Relaxed point defects in AlTaO4 (Pbcn)

Each is one defect in a periodic cell, named by the atoms that it adds and removes. Nearby atoms may have rearranged, and its site needn't be the most stable one. Unless it was free, the lattice is the bulk crystal's, which may come from another functional.

N in place of one O atom (Al16NO63Ta16, charge +1), loosely relaxed in r2SCAN:
96
Lattice="0 0 -9.5179 8.9453 0 -4.759 0 -11.2866 0" pbc="T T T"
Al 6.734 -4.935 -13.085
O 7.785 -6.33 -12.271
O 7.719 -3.544 -12.294
O 7.882 -0.669 -12.317
O 8.393 -9.415 -11.966
O 5.529 -10.621 -11.526
O 5.785 -7.825 -11.543
O 5.688 -5.032 -11.534
O 5.485 -2.112 -11.516
Al 2.278 -6.37 -10.726
Al 6.749 -6.392 -10.713
Ta 4.485 -3.753 -10.736
Ta 8.937 -3.725 -10.71
Al 4.463 -0.742 -10.711
Al 8.856 -0.701 -10.721
Ta 6.638 -9.403 -10.542
O 3.426 -10.634 -9.888
O 3.272 -7.758 -9.904
O 7.722 -7.776 -9.892
O 3.289 -4.999 -9.888
O 7.763 -5.006 -9.887
O 3.466 -2.12 -9.909
O 7.905 -2.111 -9.922
O 7.826 -10.686 -9.799
O 0.997 -9.172 -9.198
O 1.225 -6.273 -9.165
O 5.679 -6.318 -9.164
O 1.054 -0.687 -9.221
O 5.465 -9.202 -9.065
O 1.221 -3.533 -9.142
O 5.697 -3.546 -9.136
O 5.471 -0.647 -9.138
Al 0.036 -10.667 -8.501
Ta 0.101 -7.523 -8.352
Al 4.407 -10.569 -8.303
Al 8.942 -10.554 -8.324
Ta 4.437 -7.501 -8.301
Al 2.247 -4.881 -8.339
Al 6.71 -4.926 -8.334
Ta 2.236 -1.931 -8.337
Ta 6.683 -1.903 -8.342
O 3.447 -9.154 -7.52
O 7.929 -9.171 -7.517
O 7.749 -6.299 -7.487
O 3.284 -6.239 -7.498
O 3.244 -3.514 -7.534
O 7.71 -3.541 -7.533
O 7.895 -0.664 -7.518
O 3.352 -0.609 -7.48
O 5.48 -10.654 -6.771
N 0.676 -10.251 -6.789
O 1.257 -7.673 -6.758
O 1.2 -4.96 -6.788
O 5.67 -5.015 -6.777
O 5.457 -2.11 -6.758
O 0.987 -2.044 -6.764
O 5.698 -7.763 -6.741
Ta 6.693 -9.403 -5.981
Ta 8.94 -3.768 -5.973
Al 8.937 -0.784 -6.007
Ta 2.26 -9.312 -5.898
Al 6.723 -6.394 -5.938
Al 2.228 -6.316 -5.945
Ta 4.49 -3.753 -5.95
Al 4.448 -0.74 -5.948
O 7.886 -10.673 -5.166
O 3.454 -2.117 -5.154
O 7.929 -2.138 -5.174
O 3.4 -10.646 -5.134
O 7.713 -7.812 -5.078
O 3.235 -7.722 -5.149
O 3.278 -4.986 -5.122
O 7.764 -5.029 -5.124
O 5.481 -9.192 -4.374
O 1.199 -6.264 -4.388
O 5.681 -6.302 -4.395
O 5.698 -3.564 -4.38
O 1.224 -3.518 -4.383
O 5.496 -0.653 -4.402
O 1.031 -0.621 -4.442
O 1.012 -9.153 -4.32
Al 4.482 -10.567 -3.572
Ta 0.027 -7.525 -3.558
Ta 4.502 -7.549 -3.567
Al 2.247 -4.89 -3.57
Ta 2.224 -1.879 -3.601
Ta 6.696 -1.92 -3.598
O 3.471 -9.172 -2.784
O 3.309 -6.292 -2.753
O 3.256 -3.52 -2.778
O 3.432 -0.638 -2.748
O 1.039 -10.663 -2.029
O 1.243 -7.737 -1.988
O 1.215 -5.006 -2.02
O 1.007 -2.136 -2.026
Ta 2.238 -9.401 -1.231

N in place of one O atom (Al16NO63Ta16, charge +3), loosely relaxed in r2SCAN:
96
Lattice="0 0 -9.5179 8.9453 0 -4.759 0 -11.2866 0" pbc="T T T"
Al 8.817 -10.701 -12.983
Ta 8.905 -7.403 -13.039
O 8.018 -9.157 -12.353
O 7.701 -3.529 -12.266
O 7.715 -6.227 -12.241
O 7.851 -0.694 -12.195
O 5.521 -10.653 -11.566
O 5.62 -4.999 -11.551
O 5.685 -7.759 -11.541
O 5.438 -2.117 -11.529
Ta 6.662 -9.397 -10.763
Al 2.224 -6.299 -10.666
Al 6.61 -6.333 -10.717
Ta 8.917 -3.753 -10.69
Ta 4.444 -3.739 -10.683
Al 4.513 -0.777 -10.69
Al 8.929 -0.772 -10.673
O 7.712 -7.713 -9.988
O 7.891 -10.603 -9.91
O 3.282 -5.024 -9.853
O 7.716 -5.022 -9.873
O 3.455 -2.113 -9.897
O 7.928 -2.131 -9.881
O 3.488 -10.701 -9.835
N 1.576 -8.477 -9.782
O 2.969 -7.914 -9.787
O 5.475 -9.143 -9.173
O 5.547 -0.648 -9.152
O 5.622 -6.344 -9.15
O 1.162 -6.164 -9.125
O 5.68 -3.55 -9.125
O 1.237 -3.491 -9.125
O 1.042 -0.564 -9.137
Ta 8.809 -7.565 -8.492
Al 4.52 -10.578 -8.312
Al 8.87 -10.575 -8.348
Al 2.227 -4.872 -8.296
Al 6.693 -4.914 -8.32
Ta 2.226 -1.873 -8.311
Ta 6.702 -1.928 -8.303
Ta 4.523 -7.562 -8.15
O 3.481 -9.202 -7.516
O 7.928 -9.136 -7.543
O 3.273 -6.286 -7.498
O 7.753 -6.321 -7.505
O 3.237 -3.518 -7.495
O 7.722 -3.55 -7.51
O 3.453 -0.651 -7.494
O 7.859 -0.639 -7.487
O 1.029 -10.636 -6.787
O 5.55 -10.627 -6.763
O 1.234 -7.788 -6.797
O 5.67 -5.018 -6.767
O 5.719 -7.736 -6.695
O 1.186 -5.014 -6.735
O 1 -2.115 -6.746
O 5.475 -2.135 -6.734
Ta 4.461 -3.769 -5.955
Al 4.477 -0.761 -5.956
Ta 2.243 -9.419 -5.942
Ta 6.749 -9.405 -5.92
Al 2.226 -6.377 -5.941
Al 6.777 -6.342 -5.93
Al 8.917 -0.763 -5.937
O 3.254 -7.762 -5.177
O 3.452 -10.653 -5.146
O 7.988 -10.591 -5.082
O 7.786 -7.742 -5.128
O 3.275 -5.03 -5.09
O 7.756 -4.978 -5.104
O 3.468 -2.107 -5.097
O 7.932 -2.104 -5.128
O 5.547 -9.145 -4.392
O 1.196 -6.341 -4.356
O 5.704 -6.257 -4.414
O 1.215 -3.522 -4.356
O 5.683 -3.528 -4.366
O 1.022 -0.646 -4.389
O 5.532 -0.64 -4.412
O 1.024 -9.167 -4.313
Al 4.56 -10.564 -3.654
Ta 4.483 -7.468 -3.637
Al 2.215 -4.918 -3.56
Al 6.689 -4.873 -3.569
Ta 2.216 -1.915 -3.574
Ta 6.68 -1.948 -3.579
O 3.558 -9.161 -2.935
O 3.239 -6.355 -2.697
O 3.213 -3.533 -2.747
O 3.35 -0.475 -2.673
O 0.94 -10.722 -2.057
O 1.176 -5.041 -2.017
O 1.002 -2.11 -1.979
Ta 2.453 -9.789 -1.567
O 1.289 -7.964 -1.629
Ta 0.015 -3.744 -1.183

N in place of one O atom (Al16NO63Ta16, charge +2, atomic moments summing to 0.7 μB), loosely relaxed in r2SCAN:
96
Lattice="0 0 -9.5179 8.9453 0 -4.759 0 -11.2866 0" pbc="T T T"
Al 8.92 -10.629 -12.972
Ta 8.899 -7.472 -13.006
O 7.976 -9.169 -12.278
O 7.727 -3.517 -12.282
O 7.762 -6.232 -12.241
O 7.883 -0.668 -12.211
O 5.552 -10.632 -11.562
O 5.728 -7.737 -11.518
O 5.677 -4.995 -11.54
O 5.483 -2.128 -11.539
Al 4.496 -0.768 -10.765
Ta 6.711 -9.389 -10.705
Al 2.248 -6.385 -10.704
Al 6.728 -6.337 -10.705
Ta 4.473 -3.747 -10.699
Al 8.928 -0.764 -10.65
O 3.495 -10.682 -9.971
O 3.343 -7.732 -9.977
O 7.7 -7.745 -9.865
O 3.283 -5.017 -9.875
O 7.765 -4.994 -9.864
O 3.464 -2.116 -9.915
O 7.946 -2.126 -9.871
O 7.872 -10.628 -9.836
O 5.683 -6.215 -9.165
O 5.547 -0.674 -9.203
O 5.411 -9.169 -9.1
O 1.215 -6.34 -9.134
O 1.234 -3.544 -9.12
O 5.706 -3.518 -9.125
O 1.053 -0.61 -9.103
N 1.704 -9.231 -8.773
Al 4.512 -10.661 -8.436
Ta 4.539 -7.449 -8.417
Al 8.892 -10.573 -8.27
Ta 8.91 -7.501 -8.284
Al 2.244 -4.928 -8.321
Al 6.732 -4.855 -8.309
Ta 2.244 -1.919 -8.324
Ta 6.718 -1.902 -8.304
O 2.755 -9.251 -7.902
O 7.921 -9.153 -7.505
O 3.273 -6.34 -7.508
O 7.739 -6.26 -7.479
O 3.251 -3.542 -7.526
O 7.732 -3.51 -7.508
O 3.432 -0.624 -7.542
O 7.876 -0.614 -7.434
O 5.422 -10.555 -6.825
O 5.68 -7.762 -6.78
O 1.209 -5.016 -6.767
O 5.668 -4.991 -6.775
O 5.472 -2.092 -6.76
O 0.983 -10.669 -6.67
O 1.145 -7.743 -6.66
O 1.02 -2.112 -6.735
Ta 0.017 -3.744 -5.954
Al 4.45 -0.723 -5.977
Ta 6.707 -9.404 -5.949
Al 2.242 -6.383 -5.941
Al 6.711 -6.362 -5.942
Ta 4.466 -3.739 -5.942
Ta 2.108 -9.39 -5.785
O 3.436 -10.607 -5.167
O 3.261 -7.802 -5.201
O 3.456 -2.096 -5.159
O 7.998 -10.55 -5.065
O 7.758 -7.769 -5.112
O 3.286 -5.018 -5.123
O 7.764 -4.993 -5.115
O 7.959 -2.094 -5.125
O 5.548 -0.612 -4.452
O 5.517 -9.151 -4.386
O 1.208 -6.318 -4.363
O 5.698 -6.267 -4.402
O 1.235 -3.538 -4.366
O 5.701 -3.514 -4.381
O 0.981 -9.197 -4.277
O 1.019 -0.635 -4.338
Al 4.53 -10.563 -3.619
Ta 4.516 -7.508 -3.589
Al 2.243 -4.912 -3.563
Al 6.707 -4.862 -3.578
Ta 2.24 -1.909 -3.565
Ta 6.71 -1.896 -3.584
O 3.532 -9.177 -2.845
O 3.279 -6.311 -2.762
O 3.25 -3.538 -2.76
O 3.459 -0.629 -2.796
O 1.039 -10.622 -1.97
O 1.2 -5.02 -2.003
O 1.026 -2.096 -1.967
O 1.227 -7.806 -1.927
Ta 2.363 -9.414 -1.343
Ta 0.023 -3.742 -1.181
Al 0.025 -0.724 -1.147

N in place of one O atom (Al16NO63Ta16, atomic moments summing to 0.7 μB), loosely relaxed in r2SCAN:
96
Lattice="0 0 -9.5179 8.9453 0 -4.759 0 -11.2866 0" pbc="T T T"
Al 8.924 -10.56 -13.124
O 7.949 -9.184 -12.288
O 7.756 -6.288 -12.267
O 7.72 -3.538 -12.29
O 7.88 -0.663 -12.275
O 5.516 -10.641 -11.53
O 5.714 -7.758 -11.507
O 5.675 -5.005 -11.536
O 5.478 -2.114 -11.511
Ta 6.709 -9.387 -10.704
Al 6.722 -6.376 -10.711
Ta 4.48 -3.749 -10.716
Al 8.932 -0.757 -10.711
Al 4.472 -0.734 -10.709
O 3.433 -10.637 -9.884
O 7.918 -10.645 -9.895
O 3.255 -7.754 -9.91
O 7.731 -7.756 -9.91
O 3.279 -4.999 -9.888
O 7.752 -5.003 -9.884
O 3.463 -2.11 -9.907
O 7.924 -2.122 -9.911
O 1.004 -9.165 -9.168
O 1.202 -6.286 -9.16
O 5.677 -6.286 -9.161
O 1.033 -0.653 -9.168
O 5.506 -0.642 -9.152
O 5.492 -9.176 -9.134
O 1.224 -3.532 -9.137
O 5.698 -3.534 -9.133
Al 4.473 -10.547 -8.332
Ta 0.014 -7.546 -8.325
Ta 4.475 -7.529 -8.335
Al 2.238 -4.908 -8.338
Al 6.71 -4.913 -8.332
Ta 2.232 -1.903 -8.341
Ta 6.705 -1.897 -8.333
O 3.483 -9.163 -7.526
O 7.941 -9.176 -7.538
O 3.283 -6.275 -7.51
O 7.754 -6.285 -7.507
O 3.247 -3.527 -7.535
O 7.717 -3.53 -7.533
O 3.401 -0.619 -7.495
O 7.903 -0.646 -7.515
N 1.034 -10.624 -6.776
O 5.512 -10.641 -6.778
O 5.702 -7.751 -6.759
O 1.241 -7.74 -6.757
O 1.2 -4.995 -6.784
O 5.671 -5 -6.779
O 1.007 -2.12 -6.76
O 5.475 -2.105 -6.758
Ta 6.71 -9.379 -5.961
Al 2.24 -6.357 -5.955
Al 6.715 -6.375 -5.952
Ta 0 -3.752 -5.951
Ta 4.475 -3.746 -5.957
Ta 8.944 -3.749 -5.959
Al 4.474 -0.731 -5.951
Al 8.94 -0.74 -5.965
Ta 2.299 -9.354 -5.917
O 7.722 -7.756 -5.152
O 3.463 -2.11 -5.153
O 7.93 -2.116 -5.161
O 3.452 -10.645 -5.118
O 7.898 -10.649 -5.147
O 3.275 -7.698 -5.141
O 3.275 -4.987 -5.127
O 7.752 -5.001 -5.129
O 1.023 -9.173 -4.379
O 5.489 -9.173 -4.374
O 1.201 -6.282 -4.399
O 5.679 -6.285 -4.397
O 1.225 -3.532 -4.375
O 5.693 -3.544 -4.378
O 1.03 -0.667 -4.379
O 5.513 -0.647 -4.398
Al 0.008 -10.555 -3.581
Al 4.487 -10.553 -3.566
Ta 0.004 -7.536 -3.574
Ta 4.485 -7.533 -3.564
Al 2.239 -4.91 -3.572
Al 6.716 -4.917 -3.574
Ta 2.24 -1.896 -3.572
Ta 6.704 -1.908 -3.581
O 3.469 -9.17 -2.779
O 3.249 -3.534 -2.769
O 3.284 -6.28 -2.743
O 3.437 -0.642 -2.745
O 1.042 -10.646 -2.025
O 1.235 -7.752 -2.005
O 1.199 -5.001 -2.02
O 1.011 -2.117 -1.992
Ta 2.235 -9.393 -1.202
Al 2.241 -6.374 -1.194

N in place of one O atom (Al32NO127Ta32, charge -1), loosely relaxed in r2SCAN:
192
Lattice="-8.9453 0 -9.5179 -8.9453 0 9.5179 -8.9453 11.2866 0" pbc="T T T"
Al -8.957 0.737 -8.32
Ta -15.657 9.391 -8.327
O -9.99 2.101 -7.506
O -14.621 5.002 -7.507
O -14.648 7.754 -7.528
O -18.936 10.635 -7.497
O -7.915 0.633 -6.755
O -12.229 6.292 -6.772
O -12.211 3.524 -6.748
O -16.884 9.171 -6.746
Ta -11.182 1.889 -5.951
Al -15.657 4.912 -5.951
Al -11.174 4.9 -5.959
Ta -13.419 7.538 -5.951
Ta -17.892 7.538 -5.946
Al -17.895 10.551 -5.942
O -14.652 3.538 -5.158
O -9.99 0.634 -5.114
O -5.516 0.651 -5.123
O -10.168 3.523 -5.14
O -14.622 6.294 -5.129
O -10.142 6.29 -5.118
O -18.905 9.172 -5.143
O -14.434 9.179 -5.145
O -12.404 2.111 -4.375
O -7.934 2.108 -4.366
O -16.7 5.005 -4.4
O -12.216 4.987 -4.399
O -16.669 7.757 -4.37
O -12.2 7.752 -4.371
O -21.327 10.64 -4.39
O -16.855 10.638 -4.387
Al -13.427 0.748 -3.563
Al -8.945 0.733 -3.566
Al -4.475 0.737 -3.57
Ta -13.438 3.727 -3.55
Ta -8.95 3.746 -3.577
Al -15.654 6.378 -3.572
Al -11.195 6.361 -3.575
Ta -20.132 9.392 -3.565
Ta -15.654 9.391 -3.568
Ta -11.185 9.384 -3.575
O -14.396 2.14 -2.796
O -9.953 2.11 -2.764
O -5.489 2.112 -2.767
O -19.119 7.756 -2.765
O -14.644 7.76 -2.768
O -10.178 7.75 -2.768
O -19.093 5.002 -2.748
O -14.614 5.02 -2.75
O -10.136 5 -2.741
O -23.403 10.641 -2.746
O -18.932 10.639 -2.741
O -14.46 10.644 -2.744
O -12.371 0.641 -2.015
O -7.906 0.643 -2.011
O -3.439 0.649 -2.016
O -16.655 3.547 -2.017
O -12.176 3.536 -1.982
O -7.72 3.532 -1.992
O -16.694 6.295 -2.019
O -12.22 6.289 -2.01
O -7.749 6.289 -2.012
O -21.356 9.177 -1.987
O -16.881 9.176 -1.99
O -12.408 9.179 -1.992
Ta -11.185 1.902 -1.191
Ta -6.71 1.903 -1.189
Al -20.136 4.909 -1.191
Al -15.646 4.913 -1.195
Al -11.176 4.911 -1.188
Al -6.711 4.907 -1.189
Ta -22.362 7.54 -1.18
Ta -17.893 7.537 -1.188
Ta -13.415 7.544 -1.193
Ta -8.949 7.54 -1.194
Al -22.37 10.562 -1.186
Al -17.893 10.554 -1.187
Al -13.417 10.559 -1.191
Ta -15.722 1.884 -1.102
O -14.446 0.628 -0.363
O -9.986 0.645 -0.364
O -5.517 0.643 -0.364
O -1.064 0.627 -0.364
O -19.145 3.536 -0.402
O -10.166 3.536 -0.383
O -5.703 3.531 -0.387
O -14.608 3.559 -0.406
O -19.089 6.286 -0.37
O -14.611 6.301 -0.364
O -10.142 6.291 -0.362
O -5.673 6.289 -0.366
O -23.373 9.169 -0.385
O -18.902 9.174 -0.387
O -14.43 9.177 -0.388
O -9.964 9.171 -0.39
N -16.873 2.142 0.399
O -12.402 2.109 0.392
O -7.936 2.112 0.388
O -3.472 2.109 0.389
O -21.181 5 0.361
O -16.684 5.02 0.36
O -12.214 5.005 0.37
O -7.752 4.999 0.364
O -21.131 7.743 0.392
O -16.666 7.76 0.388
O -12.194 7.755 0.39
O -7.724 7.753 0.387
O -25.812 10.617 0.369
O -21.32 10.634 0.368
O -16.853 10.643 0.366
O -12.384 10.64 0.368
Al -13.422 0.731 1.186
Al -8.948 0.735 1.19
Al -4.479 0.732 1.192
Ta -17.84 3.703 1.152
Ta -13.427 3.749 1.172
Ta -8.948 3.745 1.191
Ta -4.47 3.746 1.199
Al -20.104 6.347 1.204
Al -15.657 6.375 1.188
Al -11.182 6.376 1.192
Al -6.713 6.376 1.188
Ta -20.128 9.382 1.192
Ta -15.659 9.389 1.19
Ta -11.185 9.389 1.187
O -14.421 2.116 1.995
O -9.957 2.111 1.991
O -5.492 2.106 1.99
O -19.102 4.991 2.021
O -14.611 5.002 2.018
O -10.14 5.003 2.017
O -19.114 7.756 1.995
O -14.645 7.756 1.992
O -10.174 7.756 1.994
O -23.407 10.642 2.019
O -18.932 10.639 2.013
O -14.461 10.639 2.016
O -12.38 0.644 2.744
O -7.909 0.646 2.744
O -3.441 0.636 2.746
O -16.687 6.293 2.748
O -12.222 6.29 2.748
O -7.753 6.29 2.742
O -16.661 3.542 2.8
O -12.188 3.531 2.767
O -7.725 3.535 2.766
O -21.356 9.176 2.769
O -16.88 9.175 2.767
O -12.41 9.174 2.769
Ta -15.662 1.904 3.555
Ta -11.187 1.906 3.569
Ta -6.711 1.902 3.572
Al -15.654 4.911 3.573
Al -11.183 4.905 3.57
Ta -17.893 7.532 3.569
Ta -13.419 7.54 3.569
Al -22.369 10.559 3.57
Al -17.894 10.554 3.567
Al -13.421 10.555 3.573
O -9.987 0.644 4.393
O -5.517 0.642 4.392
O -14.642 3.534 4.377
O -10.173 3.53 4.372
O -14.614 6.29 4.398
O -10.146 6.29 4.394
O -18.905 9.173 4.369
O -14.43 9.173 4.373
O -12.409 2.112 5.148
O -7.94 2.111 5.143
O -16.692 5.005 5.132
O -12.225 5.002 5.123
O -16.666 7.757 5.148
O -12.195 7.756 5.15
O -21.328 10.641 5.124
O -16.853 10.637 5.117
Al -8.944 0.731 5.95
Ta -13.42 3.747 5.946
Al -11.183 6.376 5.949
Ta -8.937 3.748 5.963
Al -15.655 6.38 5.953
Ta -15.657 9.394 5.953
O -9.958 2.108 6.751
O -14.616 5.002 6.775
O -14.643 7.758 6.754
O -18.937 10.634 6.769
O -7.913 0.623 7.491
O -12.204 3.534 7.52
O -12.225 6.29 7.502
O -16.886 9.17 7.525
Ta -11.179 1.903 8.333
Al -17.896 10.557 8.325
